Relaxed structures: P63/m Sr3GaN3(10-11) on I-42d AgAlTe2(101)

2 cells of Sr3GaN3(10-11) on 3 of AgAlTe2(101), with [1-210] along [11-1]; the film is strained by +2.4% and −1.4% in the plane and −0.2% along its normal. The learned potential PET-MAD placed the film on the substrate, for up to three pairs of terminations. DFT then relaxed up to 6 Å on each side of the interface, with the rest of the substrate held and the rest of the film rigid, and the same atoms of each slab alone.

The interface (24 Ag, 24 Al, 24 Ga, 72 N, 72 Sr and 48 Te atoms), relaxed in r2SCAN+rVV10:
264
Lattice="-3.1689 6.7986 0 -15.8444 -6.7986 0 0 0 60.48" pbc="T T F"
Te -14.189 -5.62 6.891
Te -11.02 1.178 6.891
Te -4.682 1.178 6.891
Te -14.21 -1.415 7.849
Te -7.873 -1.415 7.849
Te -4.704 5.383 7.849
Al -13.091 -3.708 8.143
Al -9.923 3.091 8.143
Al -3.585 3.091 8.143
Al -15.841 -6.289 8.768
Al -12.672 0.51 8.768
Al -6.334 0.51 8.768
Te -10.961 -4.158 9.497
Te -7.792 2.64 9.497
Te -1.454 2.64 9.497
Ag -15.698 -1.937 10.146
Ag -9.36 -1.937 10.146
Ag -6.191 4.862 10.146
Te -17.58 -0.021 10.918
Te -11.242 -0.021 10.918
Te -4.904 -0.021 10.918
Ag -12.696 -4.738 11.597
Ag -9.527 2.061 11.597
Ag -3.189 2.061 11.597
Te -14.26 -2.596 12.439
Te -7.922 -2.596 12.439
Te -4.753 4.203 12.439
Al -12.675 -0.587 13.026
Al -6.338 -0.587 13.026
Al -3.169 6.212 13.026
Te -14.131 1.482 13.727
Te -7.794 1.482 13.727
Te -1.456 1.482 13.727
Al -15.844 -3.247 14.428
Al -9.507 -3.247 14.428
Al -6.338 3.551 14.428
Te -17.429 -1.238 15.015
Te -11.091 -1.238 15.015
Te -4.753 -1.238 15.015
Ag -15.844 0.89 15.83
Ag -9.507 0.89 15.83
Ag -3.169 0.89 15.83
Te -14.389 -3.839 16.531
Te -11.22 2.959 16.531
Te -4.882 2.959 16.531
Ag -12.676 -1.77 17.232
Ag -6.338 -1.77 17.232
Ag -3.169 5.028 17.232
Te -14.26 0.358 18.046
Te -7.922 0.358 18.046
Te -1.584 0.358 18.046
Al -15.844 -4.431 18.634
Al -12.675 2.367 18.634
Al -6.338 2.368 18.634
Te -17.3 -2.362 19.334
Te -10.963 -2.362 19.334
Te -7.794 4.436 19.334
Al -15.844 -0.293 20.035
Al -9.507 -0.293 20.035
Al -3.169 -0.293 20.035
Te -14.26 -5.083 20.623
Te -11.091 1.716 20.623
Te -4.753 1.716 20.623
Ag -12.676 -2.954 21.437
Ag -9.507 3.844 21.437
Ag -3.169 3.844 21.437
Te -14.389 -0.885 22.138
Te -8.051 -0.885 22.138
Te -4.882 5.913 22.138
Ag -15.844 -5.615 22.839
Ag -12.675 1.184 22.839
Ag -6.338 1.184 22.839
Te -17.347 -3.401 23.529
Te -11.153 -3.479 23.578
Te -7.847 3.346 23.563
Al -9.578 -1.481 24.197
Al -15.912 -1.34 24.246
Al -6.198 5.241 24.314
Te -4.487 0.559 24.885
Te -10.915 0.647 25.007
Te -17.426 0.6 25.135
Al -12.847 -3.982 25.526
Al -3.021 2.651 25.513
Al -9.38 2.735 25.567
Te -7.943 -2.149 26.131
Ag -6.824 0.431 26.249
Te -14.401 -1.93 26.322
Te -4.616 4.573 26.296
Ag -13.242 0.594 26.527
Te -1.294 1.793 27.234
Te -11.335 -3.997 27.515
Ag -18.26 -0.358 27.699
Te -8.005 2.508 27.735
Ag -8.758 -0.131 28.16
Ag -15.724 -2.386 28.72
Ag -2.537 0.06 28.886
Sr -2.992 3.559 29.253
Sr -8.813 -3.372 29.359
N -3.165 5.969 29.704
Sr -5.607 0.974 29.794
N -9.382 -1.041 29.965
Sr -14.993 0.909 29.965
Sr -15.776 -5.247 30.595
N -3.782 -0.517 30.582
N -16.625 -2.775 30.698
Ga -17.401 -1.023 30.714
Sr -9.301 1.491 30.832
Ga -7.751 -1.156 30.895
N -13.391 -0.586 30.916
N -6.992 -2.868 31.058
N -10.31 -4.246 31.332
N -4.122 2.621 31.284
Sr -11.309 -1.787 31.395
Ga -3.116 1.031 31.47
Ga -12.551 0.917 31.595
Sr -4.981 5.14 31.557
N -16.811 0.438 31.717
N -7.075 0.398 31.733
Sr -14.848 -1.764 32.403
Sr -5.302 -1.627 32.398
N -1.541 0.854 32.528
N -10.952 0.757 32.628
Sr -11.512 3.181 33.113
Sr -2.075 3.255 33.053
Sr -12.122 -4.784 33.331
Sr -5.844 2.032 33.332
N -6.273 4.496 33.807
N -12.652 -2.378 33.868
Sr -18.291 -0.004 33.918
Sr -8.807 -0.093 33.951
N -16.507 -1.968 34.59
N -6.974 -1.979 34.628
Sr -12.424 0.125 34.798
Sr -2.917 0.125 34.798
Ga -11.059 -2.504 34.909
Ga -4.721 4.294 34.909
N -10.159 -4.174 35.011
N -3.821 2.625 35.011
N -13.558 -5.615 35.486
N -7.22 1.183 35.486
Ga -15.83 -0.487 35.59
Ga -6.323 -0.487 35.59
Sr -14.459 -3.114 35.7
Sr -8.121 3.685 35.7
N -10.399 -1.012 35.894
N -4.061 5.786 35.894
Sr -8.578 -2.928 36.582
Sr -2.24 3.871 36.582
N -14.268 -0.657 36.684
N -4.762 -0.657 36.684
Sr -14.702 1.766 37.175
Sr -5.195 1.766 37.175
Sr -15.395 -6.136 37.479
Sr -9.057 0.663 37.479
N -15.834 -3.715 37.967
N -9.496 3.083 37.967
Sr -12.012 -1.444 38.069
Sr -5.674 5.355 38.069
N -10.195 -3.358 38.756
N -3.857 3.44 38.756
Sr -15.638 -1.254 38.952
Sr -6.131 -1.254 38.952
Ga -14.273 -3.883 39.063
Ga -7.935 2.915 39.063
N -13.373 -5.553 39.165
N -7.035 1.246 39.165
N -10.434 -0.196 39.639
N -0.927 -0.196 39.639
Ga -9.537 -1.866 39.743
Ga -3.199 4.933 39.743
Sr -11.335 2.306 39.854
Sr -1.829 2.306 39.854
N -13.613 -2.392 40.048
N -7.275 4.407 40.048
Sr -11.791 -4.307 40.736
Sr -5.454 2.492 40.736
N -17.482 -2.036 40.838
N -7.975 -2.036 40.838
Sr -17.915 0.387 41.328
Sr -8.409 0.387 41.328
Sr -12.271 -0.716 41.633
Sr -2.764 -0.716 41.633
N -12.71 1.704 42.12
N -3.203 1.704 42.12
Sr -15.226 -2.823 42.222
Sr -8.888 3.976 42.222
N -13.409 -4.737 42.91
N -7.071 2.061 42.91
Sr -9.345 -2.633 43.105
Sr -3.007 4.166 43.105
Ga -11.149 1.536 43.216
Ga -1.642 1.536 43.216
N -10.249 -0.133 43.318
N -0.742 -0.133 43.318
N -13.648 -1.575 43.793
N -4.141 -1.575 43.793
Ga -12.751 -3.245 43.897
Ga -6.413 3.554 43.897
Sr -14.549 0.927 44.007
Sr -5.042 0.927 44.007
N -16.826 -3.771 44.201
N -10.489 3.028 44.201
Sr -15.005 -5.686 44.889
Sr -8.667 1.113 44.889
N -11.189 -3.415 44.991
N -4.851 3.384 44.991
Sr -11.623 -0.992 45.482
Sr -5.285 5.807 45.482
Sr -15.485 -2.095 45.786
Sr -5.978 -2.095 45.786
N -15.924 0.325 46.274
N -6.417 0.325 46.274
Sr -12.102 2.597 46.376
Sr -2.595 2.597 46.376
N -10.285 0.682 47.063
N -0.778 0.682 47.063
Sr -12.559 -4.012 47.259
Sr -6.221 2.787 47.259
Ga -14.363 0.157 47.37
Ga -4.856 0.157 47.37
N -13.463 -1.512 47.471
N -3.956 -1.512 47.471
N -16.861 -2.954 47.946
N -7.355 -2.954 47.946
Ga -15.965 -4.624 48.05
Ga -9.627 2.175 48.05
Sr -17.763 -0.452 48.161
Sr -8.256 -0.452 48.161
N -13.702 1.649 48.355
N -4.196 1.649 48.355
Sr -11.882 -0.293 49.036
Sr -2.376 -0.293 49.036
N -14.394 -4.779 49.111
N -8.056 2.02 49.111
Sr -14.874 -2.35 49.635
Sr -8.536 4.448 49.635
Sr -9.163 -3.566 49.881
Sr -2.825 3.233 49.881
N -9.678 -1.162 50.367
N -3.34 5.637 50.367
Sr -15.381 1.397 50.556
Sr -5.875 1.397 50.556
N -13.527 -0.77 51.22
N -4.021 -0.77 51.22
Ga -17.605 -1.31 51.422
Ga -8.099 -1.31 51.422
Sr -15.71 -5.432 51.517
Sr -9.372 1.366 51.517
N -16.634 -2.929 51.75
N -7.128 -2.929 51.75
N -10.467 -4.272 52.049
N -4.13 2.527 52.049
Ga -12.884 0.776 52.111
Ga -3.378 0.776 52.111
Sr -11.325 -1.783 52.228
N -16.817 0.188 52.155
N -7.31 0.188 52.155
Sr -4.987 5.015 52.228
Sr -15.19 -1.249 53.039
Sr -5.684 -1.249 53.039
N -11.282 0.625 53.043
N -1.775 0.625 53.043
Sr -11.737 2.899 53.598
Sr -2.23 2.899 53.598

The strained slab of P63/m Sr3GaN3(10-11) alone (24 Ga, 72 N and 72 Sr atoms), relaxed in r2SCAN+rVV10:
168
Lattice="-3.1689 6.7986 0 -15.8444 -6.7986 0 0 0 38.4" pbc="T T F"
Sr -8.98 -3.225 7.087
Sr -2.642 3.574 7.087
N -9.431 -0.956 7.649
N -3.094 5.843 7.649
Sr -15.031 0.938 7.655
Sr -5.524 0.938 7.654
Sr -15.718 -5.35 8.463
N -13.411 -0.513 8.533
N -3.904 -0.513 8.533
Sr -9.38 1.448 8.463
N -16.578 -2.865 8.626
N -7.072 -2.865 8.626
Ga -17.319 -1.107 8.56
Ga -7.812 -1.107 8.56
N -10.396 -4.189 8.922
N -4.059 2.61 8.922
Sr -11.352 -1.695 9.182
Ga -12.6 0.989 9.246
Ga -3.093 0.989 9.246
Sr -5.014 5.103 9.182
N -16.67 0.43 9.458
N -7.163 0.43 9.458
Sr -14.846 -1.724 10.134
Sr -5.34 -1.724 10.134
N -11.025 0.823 10.307
N -1.519 0.823 10.307
Sr -8.385 -3.562 10.8
Sr -2.047 3.237 10.8
Sr -12.164 -4.783 11.061
Sr -5.826 2.015 11.061
N -12.648 -2.35 11.564
N -6.31 4.449 11.564
Sr -18.319 -0.055 11.652
Sr -8.812 -0.055 11.652
N -16.514 -1.976 12.335
N -7.008 -1.976 12.335
Sr -12.441 0.122 12.517
Sr -2.934 0.122 12.517
Ga -11.076 -2.507 12.628
Ga -4.738 4.291 12.628
N -10.176 -4.177 12.73
N -3.838 2.622 12.73
N -13.575 -5.618 13.204
N -7.237 1.181 13.204
Ga -15.847 -0.49 13.309
Ga -6.34 -0.49 13.309
Sr -14.476 -3.117 13.419
Sr -8.138 3.682 13.419
N -10.415 -1.015 13.613
N -4.078 5.783 13.613
Sr -8.594 -2.931 14.301
Sr -2.256 3.868 14.301
N -14.285 -0.66 14.403
N -4.778 -0.66 14.403
Sr -14.718 1.764 14.893
Sr -5.212 1.764 14.893
Sr -15.411 -6.139 15.198
Sr -9.074 0.66 15.198
N -15.851 -3.718 15.685
N -9.513 3.08 15.685
Sr -12.029 -1.447 15.787
Sr -5.691 5.352 15.787
N -10.212 -3.361 16.475
N -3.874 3.438 16.475
Sr -15.655 -1.257 16.67
Sr -6.148 -1.257 16.67
Ga -14.29 -3.886 16.781
Ga -7.952 2.913 16.781
N -13.389 -5.556 16.883
N -7.052 1.243 16.883
N -10.451 -0.198 17.358
N -0.944 -0.198 17.358
Ga -9.554 -1.869 17.462
Ga -3.216 4.93 17.462
Sr -11.352 2.303 17.572
Sr -1.845 2.303 17.572
N -13.629 -2.394 17.766
N -7.292 4.404 17.766
Sr -11.808 -4.31 18.454
Sr -5.47 2.489 18.454
N -17.499 -2.039 18.556
N -7.992 -2.039 18.556
Sr -17.932 0.385 19.047
Sr -8.425 0.385 19.047
Sr -12.287 -0.719 19.351
Sr -2.781 -0.719 19.351
N -12.727 1.701 19.839
N -3.22 1.701 19.839
Sr -15.242 -2.826 19.941
Sr -8.905 3.973 19.941
N -13.426 -4.74 20.628
N -7.088 2.059 20.628
Sr -9.362 -2.636 20.824
Sr -3.024 4.163 20.824
Ga -11.166 1.534 20.935
Ga -1.659 1.534 20.935
N -10.265 -0.136 21.037
N -0.759 -0.136 21.037
N -13.664 -1.577 21.511
N -4.158 -1.577 21.511
Ga -12.768 -3.248 21.615
Ga -6.43 3.551 21.615
Sr -14.566 0.924 21.726
Sr -5.059 0.924 21.726
N -16.843 -3.773 21.92
N -10.505 3.025 21.92
Sr -15.022 -5.689 22.608
Sr -8.684 1.11 22.608
N -11.206 -3.418 22.71
N -4.868 3.381 22.71
Sr -11.639 -0.994 23.2
Sr -5.301 5.804 23.2
Sr -15.501 -2.098 23.505
Sr -5.995 -2.098 23.505
N -15.94 0.322 23.992
N -6.434 0.322 23.992
Sr -12.118 2.594 24.094
Sr -2.612 2.594 24.094
N -10.302 0.68 24.782
N -0.795 0.68 24.782
Sr -12.575 -4.015 24.977
Sr -6.238 2.784 24.977
Ga -14.379 0.155 25.088
Ga -4.873 0.155 25.088
N -13.479 -1.515 25.19
N -3.973 -1.515 25.19
N -16.878 -2.956 25.665
N -7.372 -2.956 25.665
Ga -15.981 -4.627 25.769
Ga -9.643 2.172 25.769
Sr -17.779 -0.455 25.879
Sr -8.273 -0.455 25.879
N -13.719 1.646 26.073
N -4.212 1.646 26.073
N -14.411 -4.781 26.829
Sr -11.899 -0.296 26.754
Sr -2.392 -0.295 26.754
N -8.073 2.017 26.829
Sr -14.89 -2.353 27.353
Sr -8.553 4.445 27.353
Sr -9.179 -3.569 27.599
Sr -2.842 3.23 27.599
N -9.695 -1.165 28.086
N -3.357 5.634 28.086
Sr -15.398 1.394 28.274
Sr -5.891 1.394 28.274
N -13.544 -0.773 28.939
N -4.037 -0.773 28.939
Ga -17.622 -1.313 29.141
Ga -8.116 -1.313 29.141
Sr -15.726 -5.435 29.235
Sr -9.389 1.364 29.235
N -16.651 -2.932 29.468
N -7.144 -2.932 29.468
N -10.484 -4.275 29.768
Ga -12.901 0.773 29.829
Ga -3.394 0.773 29.829
N -4.146 2.524 29.768
Sr -11.341 -1.786 29.947
N -16.834 0.185 29.874
N -7.327 0.185 29.874
Sr -5.003 5.013 29.947
Sr -15.207 -1.251 30.758
Sr -5.7 -1.251 30.758
N -11.299 0.622 30.761
N -1.792 0.622 30.761
Sr -11.754 2.896 31.316
Sr -2.247 2.896 31.316

The interface (24 Ag, 24 Al, 24 Ga, 72 N, 72 Sr and 48 Te atoms), relaxed in r2SCAN+rVV10:
264
Lattice="-3.1689 6.7986 0 -15.8444 -6.7986 0 0 0 60.48" pbc="T T F"
Te -11.729 -2.876 6.618
Te -8.56 3.923 6.618
Te -2.223 3.923 6.618
Ag -16.081 -4.374 7.436
Ag -12.912 2.425 7.436
Ag -6.574 2.424 7.436
Ag -16.224 -1.518 8.088
Ag -9.886 -1.518 8.088
Ag -3.548 -1.518 8.088
Te -14.095 -5.696 8.548
Te -10.927 1.103 8.548
Te -4.589 1.103 8.548
Al -12.585 -3.535 8.965
Al -9.416 3.264 8.965
Al -3.079 3.264 8.965
Te -14.085 -1.505 9.787
Te -7.747 -1.505 9.787
Te -4.579 5.293 9.787
Al -15.829 -6.187 10.467
Al -12.66 0.611 10.467
Al -6.322 0.611 10.467
Te -11.081 -4.192 11.038
Te -7.912 2.606 11.038
Te -1.575 2.606 11.038
Ag -15.844 -2.064 11.869
Ag -9.507 -2.064 11.869
Ag -6.338 4.735 11.869
Te -17.557 0.005 12.57
Te -11.22 0.005 12.57
Te -4.882 0.005 12.57
Ag -12.676 -4.724 13.271
Ag -9.507 2.074 13.271
Ag -3.169 2.074 13.271
Te -14.26 -2.596 14.086
Te -7.922 -2.596 14.086
Te -4.753 4.203 14.086
Al -12.675 -0.587 14.673
Al -6.338 -0.587 14.673
Al -3.169 6.212 14.673
Te -14.131 1.482 15.374
Te -7.794 1.482 15.374
Te -1.456 1.482 15.374
Al -15.844 -3.247 16.075
Al -9.507 -3.247 16.075
Al -6.338 3.551 16.075
Te -17.429 -1.238 16.662
Te -11.091 -1.238 16.662
Te -4.753 -1.238 16.662
Ag -15.844 0.89 17.477
Ag -9.507 0.89 17.477
Ag -3.169 0.89 17.477
Te -14.389 -3.839 18.177
Te -11.22 2.959 18.177
Te -4.882 2.959 18.177
Ag -12.676 -1.77 18.878
Ag -6.338 -1.77 18.878
Ag -3.169 5.028 18.878
Te -14.26 0.358 19.693
Te -7.922 0.358 19.693
Te -1.584 0.358 19.693
Al -15.844 -4.431 20.28
Al -12.675 2.367 20.28
Al -6.338 2.368 20.28
Te -17.3 -2.362 20.981
Te -10.963 -2.362 20.981
Te -7.794 4.436 20.981
Al -15.844 -0.293 21.682
Al -9.507 -0.293 21.682
Al -3.169 -0.293 21.682
Te -14.26 -5.083 22.269
Te -11.091 1.716 22.269
Te -4.753 1.716 22.269
Ag -12.615 -3.023 23.157
Ag -3.082 3.796 23.228
Ag -9.378 3.712 23.337
Te -14.455 -0.979 23.729
Te -7.969 -0.882 23.705
Te -4.777 5.996 23.713
Ag -12.594 0.879 24.442
Ag -6.076 0.971 24.572
Ag -15.657 -5.577 24.66
Te -10.793 -3.561 25.143
Te -7.533 3.245 25.364
Te -1.606 3.152 25.521
Al -15.98 -1.529 25.793
Al -9.5 -1.301 25.77
Al -3.04 -1.294 25.838
Al -9.998 3.056 26.034
Al -12.976 -4.108 26.328
Te -10.922 0.688 26.632
Te -4.605 0.518 26.846
Te -17.291 0.483 26.889
Te -13.932 -1.99 27.343
Te -7.844 -1.979 27.622
Te -4.472 4.82 27.611
Al -3.115 2.598 27.823
N -2.742 2.37 29.527
Sr -2.889 -0.19 29.693
Sr -12.346 -0.126 29.675
Sr -8.832 3.996 30.171
Sr -15.193 -2.701 30.256
N -12.815 2.114 30.331
Sr -3.216 4.668 30.9
Sr -9.536 -2.252 30.962
Ga -1.533 2.051 30.987
N -7.198 2.545 31.133
N -13.645 -4.21 31.22
N -10.401 0.234 31.234
Ga -11.157 1.98 31.155
N -1.019 0.289 31.26
N -13.741 -1.092 31.595
N -4.226 -1.103 31.57
Sr -14.718 1.39 31.781
Ga -6.416 4.069 31.813
Ga -12.778 -2.714 31.876
Sr -5.228 1.368 31.868
N -16.992 -3.225 31.993
N -10.473 3.525 32.01
Sr -8.702 1.381 32.711
Sr -15.03 -5.453 32.766
N -4.775 3.88 32.777
N -11.181 -2.886 32.898
Sr -11.71 -0.472 33.372
Sr -2.199 -0.504 33.397
Sr -15.485 -1.695 33.638
Sr -5.994 -1.712 33.619
N -6.442 0.755 34.108
Sr -8.98 -3.757 34.202
N -15.992 0.72 34.167
Sr -2.614 3.043 34.191
N -10.326 1.108 34.921
N -0.827 1.109 34.913
Sr -12.596 -3.593 35.096
Sr -6.259 3.206 35.096
Ga -14.4 0.577 35.207
Ga -4.894 0.577 35.207
N -13.5 -1.093 35.309
N -3.994 -1.093 35.309
N -16.899 -2.534 35.783
N -7.393 -2.534 35.783
Ga -16.002 -4.205 35.887
Ga -9.664 2.594 35.887
Sr -17.8 -0.033 35.998
Sr -8.294 -0.033 35.998
N -13.74 2.068 36.192
N -4.233 2.068 36.192
Sr -11.919 0.153 36.88
Sr -2.412 0.153 36.88
N -14.441 -4.375 36.982
N -8.103 2.424 36.982
Sr -14.874 -1.951 37.472
Sr -5.367 -1.951 37.472
Sr -9.229 -3.055 37.777
Sr -2.892 3.744 37.777
N -9.668 -0.634 38.264
N -3.331 6.164 38.264
Sr -12.184 -5.162 38.366
Sr -5.846 1.637 38.366
N -13.536 -0.277 39.054
N -4.03 -0.277 39.054
Sr -15.81 -4.972 39.249
Sr -9.472 1.827 39.249
Ga -17.614 -0.802 39.36
Ga -8.107 -0.802 39.36
N -16.714 -2.472 39.462
N -7.207 -2.472 39.462
N -10.606 -3.913 39.937
N -4.269 2.885 39.937
Ga -12.878 1.215 40.041
Ga -3.372 1.215 40.041
Sr -11.508 -1.412 40.151
Sr -5.17 5.387 40.151
N -16.954 0.689 40.345
N -7.447 0.689 40.345
Sr -15.132 -1.226 41.033
Sr -5.626 -1.226 41.033
N -11.316 1.045 41.135
N -1.81 1.045 41.135
Sr -8.581 -3.33 41.626
Sr -2.243 3.468 41.626
Sr -12.443 -4.434 41.93
Sr -6.105 2.365 41.93
N -12.882 -2.013 42.418
N -6.544 4.785 42.418
Sr -15.398 -6.541 42.52
Sr -9.06 0.258 42.52
N -16.75 -1.656 43.207
N -7.244 -1.656 43.207
Sr -12.686 0.448 43.403
Sr -3.18 0.448 43.403
Ga -11.321 -2.181 43.514
Ga -4.983 4.617 43.514
N -10.421 -3.851 43.615
N -4.083 2.948 43.615
N -13.82 -5.292 44.09
N -7.482 1.506 44.09
Ga -16.092 -0.164 44.194
Ga -6.585 -0.164 44.194
Sr -14.721 -2.791 44.305
Sr -8.384 4.008 44.305
N -10.661 -0.69 44.499
N -4.323 6.109 44.499
Sr -8.84 -2.605 45.187
Sr -2.502 4.194 45.187
N -14.53 -0.334 45.288
N -5.024 -0.334 45.288
Sr -11.795 -4.709 45.779
Sr -5.457 2.089 45.779
Sr -15.657 -5.813 46.083
Sr -9.319 0.986 46.083
N -16.096 -3.392 46.571
N -9.758 3.406 46.571
Sr -12.274 -1.121 46.673
Sr -2.767 -1.121 46.673
N -10.457 -3.035 47.361
N -4.12 3.763 47.361
Sr -15.9 -0.931 47.556
Sr -6.393 -0.931 47.556
Ga -14.535 -3.56 47.667
Ga -8.197 3.238 47.667
N -13.635 -5.23 47.769
N -7.297 1.569 47.769
N -10.696 0.127 48.244
N -1.189 0.127 48.244
Ga -9.799 -1.543 48.348
Ga -3.461 5.256 48.348
Sr -11.597 2.629 48.458
Sr -2.091 2.629 48.458
N -13.875 -2.069 48.652
N -7.537 4.73 48.652
Sr -12.055 -4.01 49.333
Sr -5.717 2.788 49.333
N -17.735 -1.698 49.408
N -8.229 -1.698 49.408
Sr -15.046 -6.068 49.932
Sr -8.708 0.73 49.932
Sr -12.504 -0.485 50.178
Sr -2.997 -0.485 50.178
N -13.019 1.919 50.665
N -3.513 1.919 50.665
Sr -15.553 -2.321 50.853
Sr -6.047 -2.321 50.853
N -13.7 -4.488 51.518
N -7.362 2.31 51.518
Ga -11.44 1.771 51.72
Ga -1.933 1.771 51.72
Sr -9.544 -2.351 51.814
Sr -3.206 4.447 51.814
N -10.469 0.152 52.047
N -0.962 0.152 52.047
N -13.809 -1.191 52.347
N -4.302 -1.191 52.347
Ga -13.057 -2.942 52.408
Ga -6.719 3.856 52.408
N -16.989 -3.53 52.453
Sr -14.666 1.298 52.525
Sr -5.159 1.298 52.525
N -10.651 3.269 52.453
Sr -15.363 -4.966 53.337
N -11.454 -3.093 53.34
Sr -9.025 1.832 53.337
N -5.117 3.706 53.34
Sr -11.909 -0.819 53.895
Sr -2.403 -0.819 53.895
